Relaxed structures: amorphous Si89Al11 oxynitride with 56% N

A learned potential made each cell by melting and quenching, and DFT then relaxed it at 0 K.

A cell of the glass, with its volume free (Al4N34O27Si36), relaxed in r2SCAN+rVV10:
101
Lattice="10.5894 0 0 0 10.5894 0 0 0 10.5894" pbc="T T T"
N 2.575 3.276 0.006
Si 0.788 6.418 0.014
Si 8.055 4.452 0.251
N 4.765 9.518 0.7
N 4.923 4.455 0.835
Si 9.237 8.485 0.756
Si 6.462 9.913 0.797
N 9.937 6.887 0.857
O 8.933 1.65 0.957
Al 3.132 4.548 1.144
O 7.19 5.552 1.129
Si 7.315 2.085 1.242
N 2.049 6.088 1.201
N 9.318 4.149 1.39
N 7.607 8.718 1.424
O 10.335 9.469 1.516
O 6.529 0.734 1.611
N 3.242 1.258 1.596
Si 3.783 10.223 1.92
Si 9.727 2.529 2.073
Si 6.101 4.715 2.087
Si 9.513 5.763 2.076
O 2.351 9.502 2.122
N 6.907 3.215 2.532
Si 0.862 9.358 2.729
Si 2.371 2.187 2.784
N 0.683 2.71 2.812
O 3.19 3.652 2.848
Si 1.586 6.418 2.873
N 0.242 5.417 3.111
N 8.435 6.65 3.138
Si 7.679 8.204 3.119
O 0.924 7.848 3.236
O 4.676 10.136 3.276
N 8.852 1.7 3.503
N 5.562 5.358 3.627
O 8.58 9.407 3.759
Si 7.79 2.964 3.997
Si 0.143 3.995 3.996
N 0.441 10.41 4.046
Al 3.961 4.661 4.116
N 2.67 6.012 4.126
Si 9.324 0.199 4.228
O 2.553 1.426 4.225
N 6.259 8.059 4.188
N 9.011 4.154 4.39
Si 8.797 5.872 4.615
Si 5.428 9.535 4.568
Si 6.063 6.453 4.89
N 6.505 0.089 5.239
Si 1.408 0.733 5.185
O 6.652 2.847 5.186
O 9.997 6.805 5.224
N 0.899 4.257 5.527
Si 2.172 5.358 5.591
O 7.495 6.034 5.552
O 0.302 1.838 5.688
O 4.251 9.336 5.704
O 9.047 0.295 5.84
Si 6.009 1.587 5.968
N 3.569 4.387 5.951
O 4.421 1.482 6.186
N 5.196 6.348 6.517
Si 7.644 10.582 6.541
N 2.156 0.202 6.697
Si 0.413 3.087 6.714
Si 10.512 7.153 6.659
Si 3.864 10.579 6.741
O 1.593 6.627 6.752
O 0.011 8.658 7.154
Si 4.372 4.94 7.309
O 7.826 9.221 7.364
N 6.861 1.283 7.458
O 9.713 3.748 7.486
O 9.602 6.357 7.676
Si 5.278 7.397 7.814
N 1.405 2.568 7.975
Si 1.594 0.886 8.237
N 4.66 10.323 8.203
O 2.944 5.31 8.344
Si 2.345 6.923 8.339
N 3.758 7.762 8.436
O 5.277 4.301 8.504
Si 9.709 5 8.54
Si 5.846 0.816 8.809
Si 0.041 8.945 8.781
O 0.351 10.536 8.755
N 6.26 7.908 9.012
Si 7.587 8.985 8.958
Al 1.804 3.891 9.152
O 8.378 5.103 9.416
N 1.167 7.671 9.363
N 0.508 5.09 9.512
Al 4.611 9.03 9.521
O 2.538 0.711 9.559
N 9.151 8.745 9.643
N 4.893 1.947 9.774
N 6.888 10.35 9.766
Si 5.466 3.55 10.037
Si 3.323 1.778 10.522
N 7.085 3.105 10.45

A cell of the glass, with its volume free (Al5N35O27Si36), relaxed in r2SCAN+rVV10:
103
Lattice="10.6054 0 0 0 10.6054 0 0 0 10.6054" pbc="T T T"
N 8.959 8.653 0.087
N 4.253 8.823 0.062
Si 7.68 9.679 0.167
Si 9.925 2.765 0.292
N 7.845 6.062 0.346
Si 0.928 6.049 0.415
N 6.732 3.529 0.825
N 2.16 7.125 0.877
Al 4.926 3.112 1.29
O 2.339 0.547 1.375
N 6.597 9.532 1.439
Si 5.178 8.467 1.491
O 5.155 1.394 1.914
N 9.557 3.298 1.87
N 0.409 5.658 1.991
N 5.626 6.896 1.99
Si 7.836 3.532 2.127
Si 7.373 6.452 2.051
Si 5.847 0.07 2.503
N 4.048 4.164 2.565
Al 1.569 7.012 2.646
O 4.496 9.614 2.571
Al 3.112 0.203 2.839
O 7.402 2.209 2.93
Si 0.044 4.289 2.883
N 7.566 4.977 2.927
Si 4.438 5.854 3.023
O 1.397 3.491 3.275
N 8.468 7.238 3.273
N 3.152 6.871 3.484
O 0.501 8.145 3.459
Si 2.978 3.304 3.632
O 3.181 1.687 3.707
O 9.16 9.88 3.901
N 6.414 0.158 4.126
Si 9.626 8.282 4.06
Si 8.425 5.719 4.201
Si 6.965 1.748 4.364
N 9.818 4.691 4.413
N 5.404 5.525 4.36
O 2.774 9.797 4.386
O 0.663 0.739 4.476
Si 9.728 0.429 4.842
Al 3.491 7.973 4.894
O 8.519 1.631 5.052
N 5.271 8.32 5.1
N 3.418 3.746 5.299
Si 5.061 4.204 5.293
Si 1.941 0.202 5.394
N 6.118 2.763 5.405
Si 5.999 9.729 5.511
Al 6.013 6.686 5.596
N 7.815 6.203 5.722
N 9.796 8.145 5.888
O 0.96 3.406 5.978
Si 10.222 4.261 6.052
O 5.345 0.368 6.407
O 3.283 7.054 6.417
N 9.716 0.289 6.549
N 2.653 1.302 6.498
Si 2.437 3.022 6.529
O 7.153 9.182 6.618
O 5.525 5.011 6.691
Si 8.795 1.676 6.838
Si 5.811 1.853 6.838
Si 9.024 6.802 6.753
N 1.554 9.732 6.756
O 9.243 3.203 6.884
Si 10.492 9.38 6.919
O 10.145 5.611 6.966
N 7.339 1.5 7.703
Si 2.633 0.08 7.757
N 4.832 2.754 7.887
Si 3.803 6.93 7.919
O 5.465 7.442 7.867
Si 6.888 8.279 7.96
O 2.319 3.525 8.08
O 3.97 9.716 8.084
Si 5.273 4.429 8.194
N 8.212 7.233 8.276
O 10.101 9.177 8.442
N 3.991 5.414 8.751
O 6.704 4.57 8.908
O 2.71 7.639 8.876
Si 6.931 0.722 9.137
N 2.677 0.947 9.237
N 6.642 9.47 9.228
Si 4.073 1.978 9.304
Si 2.842 4.31 9.435
Si 4.865 9.84 9.451
N 5.329 0.877 9.665
O 8.959 3.662 9.924
N 10.501 6.911 9.93
Si 8.79 7.047 9.942
Si 10.529 8.668 9.916
O 1.497 4.754 10.194
Si 7.518 4.457 10.285
N 1.352 9.46 10.299
O 8.003 0.652 10.368
N 0.231 1.552 10.433
N 3.845 3.248 10.364
Si 2.627 8.257 10.384
Si 1.576 0.581 10.564

A cell of the glass, with its volume free (Al4N34O27Si36), relaxed in r2SCAN+rVV10:
101
Lattice="10.4681 0 0 0 10.4681 0 0 0 10.4681" pbc="T T T"
O 8.722 1.781 0.045
Si 5.427 10.311 0.027
O 3.538 2.043 0.15
Si 5.393 7.429 0.078
O 9.409 9.83 0.113
O 2.443 8.632 0.272
O 9.8 4.056 0.543
N 3.725 4.634 0.604
Si 1.243 7.604 0.625
O 7.021 0.209 0.675
O 6.775 7.805 0.836
N 1.311 0.292 1.035
O 8.294 5.911 1.12
O 1.802 6.26 1.324
Si 3.686 3.127 1.371
N 4.335 7.269 1.419
Si 2.716 9.828 1.39
N 4.416 10.126 1.392
Si 10.304 9.957 1.513
Si 3.379 5.931 1.718
Al 8.153 1.517 1.809
N 0.27 8.307 1.836
Si 9.018 4.659 1.859
O 2.238 2.927 2.086
Si 7.266 6.84 2.053
N 7.921 3.286 2.18
N 4.966 3.015 2.608
O 6.42 5.464 2.605
N 9.296 0.333 2.688
Al 4.709 8.61 2.728
Si 6.489 3.893 2.906
Si 10.047 7.322 3.018
N 8.423 7.792 2.967
O 2.485 9.343 2.98
N 9.826 5.512 3.156
O 3.526 5.493 3.296
O 6.11 7.692 3.355
Si 1.824 2.476 3.569
N 3.081 1.375 4.067
Si 4.567 2.235 4.149
N 0.29 2.052 4.198
Si 9.628 0.784 4.335
Si 7.441 7.926 4.304
N 4.455 9.373 4.445
Si 2.955 10.14 4.385
O 6.907 3.667 4.512
N 1.818 3.934 4.506
N 5.894 1.223 4.555
N 0.133 7.372 4.695
Si 3.25 4.78 4.756
Si 9.549 5.866 4.838
O 7.177 9.346 5.023
O 8.465 1.553 5.222
Si 5.726 10.11 5.241
Si 7.024 2.263 5.317
N 4.377 3.558 5.336
N 7.97 6.585 5.298
Si 0.559 3.305 5.437
O 9.814 10.008 5.502
N 1.843 9.983 5.717
N 9.823 4.512 5.871
O 3.204 5.884 5.917
Si 0.665 8.549 5.888
N 1.147 2.406 6.751
Si 7.181 6.365 6.779
N 6.431 2.399 6.93
Si 5.202 3.69 6.885
N 5.571 10.202 6.95
Si 1.76 0.713 7.045
N 1.598 7.684 7.11
N 6.035 5.13 7.169
Si 3.037 6.826 7.212
O 4.199 7.906 7.215
O 6.708 7.819 7.306
O 9.837 8.345 7.296
Al 9.348 10.079 7.322
Si 9.486 4.79 7.562
Si 5.438 8.712 7.809
Si 6.389 0.932 7.859
O 0.296 5.643 8.049
N 0.324 0.482 8.126
N 8.213 5.807 8.061
Si 0.289 2.295 8.21
Si 0.371 7.256 8.171
N 7.918 0.221 8.33
N 9.376 3.267 8.314
N 2.877 0.882 8.351
N 4.313 3.544 8.423
O 3.045 5.975 8.622
Si 6.789 5.15 8.821
Si 4.015 1.946 9.044
N 5.5 1.134 9.31
Si 4.086 4.986 9.419
N 5.35 8.865 9.523
O 1.008 2.522 9.62
N 5.538 5.972 9.633
O 7.289 3.889 9.738
O 0.368 7.514 9.741
Al 1.561 0.88 9.777
Si 8.825 3.345 9.928
Si 8.242 0.256 9.968

A cell of the glass, with its volume free (Al5N35O27Si36), relaxed in r2SCAN+rVV10:
103
Lattice="10.7235 0 0 0 10.7235 0 0 0 10.7235" pbc="T T T"
N 1.053 1.248 0.021
Al 1.747 2.986 0.014
N 1.986 9.114 0.014
O 8.311 4.865 0.145
N 3.543 3.114 0.157
Si 5.539 10.658 0.251
Si 1.269 7.67 0.591
N 10.292 7.952 0.707
N 7.789 2.381 0.915
O 6.445 6.346 1.007
Al 2.289 10.608 1.019
Si 10.576 0.451 1.122
Si 2.46 5.659 1.25
N 4.117 10.446 1.194
Si 8.54 3.828 1.364
Al 6.881 8.825 1.404
O 6.759 0.014 1.529
Si 3.812 3.69 1.724
N 1.913 3.947 1.746
O 10.08 3.783 1.815
N 4.011 5.382 1.872
Si 7.861 1.138 2.115
N 1.64 6.872 2.095
N 9.534 1.107 2.256
Si 9.541 7.825 2.272
O 8.305 8.828 2.307
N 1.023 0.048 2.367
Al 5.366 6.475 2.37
O 5.446 8.353 2.408
O 4.857 2.851 2.585
O 8.831 6.331 2.586
Si 4.359 9.614 2.639
O 7.657 4.085 2.795
Si 0.599 3.827 2.875
O 3.132 8.846 3.349
Si 10.698 0.85 3.503
Al 6.228 2.892 3.645
Si 7.85 5.543 3.573
O 4.788 0.029 3.713
N 7.397 1.493 3.721
Si 0.997 6.757 3.661
N 10.517 7.981 3.708
O 0.442 5.193 3.768
N 6.255 5.972 3.918
N 0.668 2.458 3.999
N 9.703 10.624 4.628
Si 2.704 8.648 4.92
Si 8.058 0.556 4.997
N 2.084 7.009 4.986
Si 10.543 9.154 5.015
O 5.739 3.623 5.114
O 8.583 5.191 5.071
O 2.438 4.227 5.193
O 1.416 9.613 5.183
Si 4.966 10.612 5.298
Si 5.626 5.201 5.353
Si 1.365 3.03 5.503
N 7.701 7.879 5.59
N 6.649 10.369 5.562
O 4.255 5.868 5.834
Si 2.67 5.684 5.928
N 4.104 9.163 5.851
O 4.339 1.136 6.091
Si 7.858 6.405 6.246
O 8.399 1.359 6.347
Si 6.697 8.886 6.315
O 10.184 8.495 6.428
N 0.178 3.794 6.506
Si 9.472 4.62 6.56
O 6.554 5.583 6.641
N 1.898 2.045 6.839
N 9.214 6.136 7.209
O 8.437 3.674 7.341
Si 3.381 1.344 7.401
O 2.153 5.69 7.479
Si 4.132 9.043 7.62
Si 8.695 2.118 7.706
Si 9.82 7.622 7.752
N 5.873 8.721 7.787
Si 0.763 2.885 7.883
O 4.049 2.554 8.277
N 2.919 8.079 8.324
N 3.352 10.534 8.271
N 10.225 1.854 8.386
Si 1.887 6.726 8.745
N 0.516 9.928 8.683
N 8.669 8.469 8.806
O 7.716 1.744 8.897
N 0.319 7.387 8.863
Si 2.109 9.468 9.028
Si 6.94 8.276 9.139
O 1.279 3.633 9.195
O 6.799 6.618 9.279
Si 10.708 0.606 9.426
Si 4.687 2.817 9.739
N 6.093 3.892 9.918
Si 10.06 8.887 9.864
N 5.581 1.4 10.19
Si 6.97 2.381 10.164
Si 6.813 5.44 10.396
N 2.076 6.312 10.439
N 6.289 9.169 10.433
N 9.667 10.496 10.566

A cell of the glass, with its volume free (Al4N34O27Si36), relaxed in r2SCAN+rVV10:
101
Lattice="10.6314 0 0 0 10.6314 0 0 0 10.6314" pbc="T T T"
O 8.318 0.981 0.094
Al 4.146 0.798 0.203
O 1.275 6.038 0.212
Si 0.405 4.7 0.322
N 6.764 5.393 0.329
Si 3.936 8.779 0.261
Si 6.456 7.076 0.458
Si 6.695 3.729 0.637
Si 9.338 10.423 0.599
N 9.492 5.23 0.713
O 2.965 7.692 0.925
O 3.341 4.974 1.151
Si 3.758 3.408 1.327
Si 2.357 6.281 1.374
N 4.088 10.043 1.425
O 10.506 0.429 1.57
O 8.575 9.386 1.644
N 5.419 3.172 1.684
N 0.48 3.729 1.724
N 7.906 3.401 1.883
O 6.263 7.444 1.995
Si 9.388 4.234 2.123
O 2.902 2.843 2.703
Si 6.628 2.941 2.939
N 1.845 6.509 2.995
Si 3.545 9.827 3.027
Si 0.371 0.354 3.138
Si 1.321 3.322 3.133
Si 8.498 9.077 3.226
O 6.839 1.382 3.288
N 1.983 10.406 3.351
Si 5.87 7.981 3.469
N 4.18 8.303 3.533
O 4.203 5.592 3.551
O 8.626 7.466 3.595
N 9.683 4.818 3.665
N 6.838 9.361 3.718
N 0.698 1.936 3.854
Si 3.281 6.936 3.887
Al 2.716 1.387 3.982
N 9.716 10.073 3.997
N 4.407 0.313 4.111
Si 6.154 0.215 4.156
N 6.39 3.921 4.312
Si 9.042 6.142 4.492
Si 5.416 5.302 4.579
Si 1.195 6.028 4.578
O 6.113 6.793 4.563
N 1.546 4.277 4.719
O 8.757 2.84 5.294
Al 10.386 3.506 5.283
N 10.423 6.604 5.351
N 2.486 6.922 5.382
N 3.422 2.197 5.484
Si 7.59 3.886 5.582
O 8 5.497 5.602
Si 9.708 9.959 5.705
N 6.189 0.546 5.837
Si 4.502 0.956 5.923
O 4.663 4.989 5.963
Si 2.446 3.396 6.151
O 8.233 9.493 6.228
O 0.085 8.905 6.336
O 10.142 0.653 6.461
O 0.994 2.599 6.473
O 10.27 4.524 6.852
Si 10.5 7.398 6.854
O 6.923 3.539 7.028
Si 2.545 7.595 6.96
Si 7.014 10.206 6.998
O 2.436 9.222 7.125
N 4.17 0.484 7.518
Si 0.279 1.526 7.529
Si 4.268 5.267 7.51
N 3.034 4.015 7.691
O 1.201 6.984 7.669
N 3.881 6.956 7.753
N 6.022 8.993 7.891
O 9.317 7.484 7.983
O 7.534 0.63 8.142
Si 2.685 10.469 8.14
O 9.757 2.373 8.309
Si 9.917 4 8.297
N 5.79 5.588 8.349
N 1.617 1.123 8.47
Si 6.953 4.281 8.468
Si 5.375 7.379 8.49
Si 5.066 10.213 8.721
N 8.555 4.862 8.842
Al 2.377 2.84 9.088
Si 9.049 8.316 9.346
O 0.614 3.981 9.455
N 3.522 9.82 9.538
Si 7.165 1.298 9.612
N 6.796 3.018 9.692
N 9.85 9.606 9.845
N 5.724 0.499 9.961
N 7.948 7.389 10.203
N 5.21 7.794 10.191
Si 8.319 5.715 10.285
N 3.302 2.45 10.63

A cell of the glass, with its volume free (Al4N34O27Si36), relaxed in r2SCAN+rVV10:
101
Lattice="10.4702 0 0 0 10.4702 0 0 0 10.4702" pbc="T T T"
O 1.159 1.997 0.147
N 1.826 7.181 0.155
O 6.73 9.581 0.155
N 6.444 5.975 0.372
Si 0.226 7.664 0.368
Si 0.773 0.47 0.539
Si 10.239 4.651 0.558
O 4.279 7.827 0.607
O 9.665 0.302 0.839
O 9.992 6.241 0.761
Si 6.039 0.38 0.937
N 1.308 4.369 1.095
O 8.788 4.23 1.235
O 3.438 2.389 1.443
Si 7.759 5.472 1.551
Al 2.004 6.048 1.597
N 3.669 5.162 1.705
Si 5.237 5.734 1.675
N 4.614 10.359 1.653
N 1.86 0.091 1.807
O 7.229 1.039 1.809
Si 2.676 3.759 1.87
N 0.286 8.408 2.031
Si 3.359 0.9 2.089
Si 8.725 0.51 2.15
Al 4.554 8.608 2.2
N 6.449 4.726 2.463
N 8.214 6.734 2.627
O 5.407 7.111 2.724
O 9.519 1.716 2.891
Si 1.425 9.382 2.947
Si 9.358 7.967 2.975
N 8.507 9.56 3.103
O 1.384 6.039 3.26
O 2.064 3.531 3.424
O 3.008 8.565 3.424
O 3.339 1.086 3.698
O 5.727 9.542 3.842
Si 6.295 3.881 3.906
Al 6.795 6.704 3.851
Si 1.042 4.677 4.037
Si 9.22 2.548 4.238
N 4.592 3.605 4.279
N 9.853 4.129 4.276
N 7.446 2.671 4.367
Si 7.383 9.487 4.375
N 10.036 7.654 4.513
N 1.015 10.005 4.535
Si 3.728 2.187 4.824
O 3.876 6.477 4.822
Si 3.304 7.958 5.047
N 6.248 5.315 5.053
N 7.37 7.953 5.096
Si 4.533 5.052 5.262
Si 5.357 10.223 5.347
O 10.056 1.628 5.396
Si 0.536 8.638 5.522
N 7.089 0.148 5.621
Si 1.072 0.939 5.638
N 4.985 1.374 5.623
Si 6.675 1.844 5.718
Si 8.854 7.467 5.736
N 2.272 2.242 5.807
N 1.167 4.869 5.815
Si 9.936 4.73 5.94
O 1.931 7.869 5.868
N 4.363 8.977 6.02
N 8.787 5.903 6.332
Al 7.267 4.92 6.531
Si 2.21 3.806 6.631
N 3.783 4.553 6.676
N 6.82 3.109 6.823
N 9.79 8.58 6.756
O 9.41 3.626 7.013
O 1.364 10.408 7.01
Si 4.613 8.901 7.746
O 6.628 5.164 8.273
Si 9.341 8.911 8.329
O 8.038 9.857 8.318
N 5.344 10.41 8.284
O 0.171 1.973 8.384
Si 6.56 3.4 8.442
N 2.206 3.762 8.397
Si 3.811 4.454 8.407
Si 9.468 3.116 8.537
N 5.937 7.945 8.493
Si 2.152 10.104 8.462
N 3.126 8.672 8.571
N 2.94 1.133 8.821
N 4.916 3.151 8.814
Si 4.628 1.402 8.995
Si 6.625 9.472 9.014
Si 1.651 2.311 9.091
O 7.949 2.832 9.132
N 4.151 5.998 9.142
Si 5.86 6.37 9.281
O 10.068 4.277 9.457
N 9.658 8.188 9.684
O 1.055 10.036 9.665
Si 3.268 7.43 9.847
O 5.597 1.461 10.312
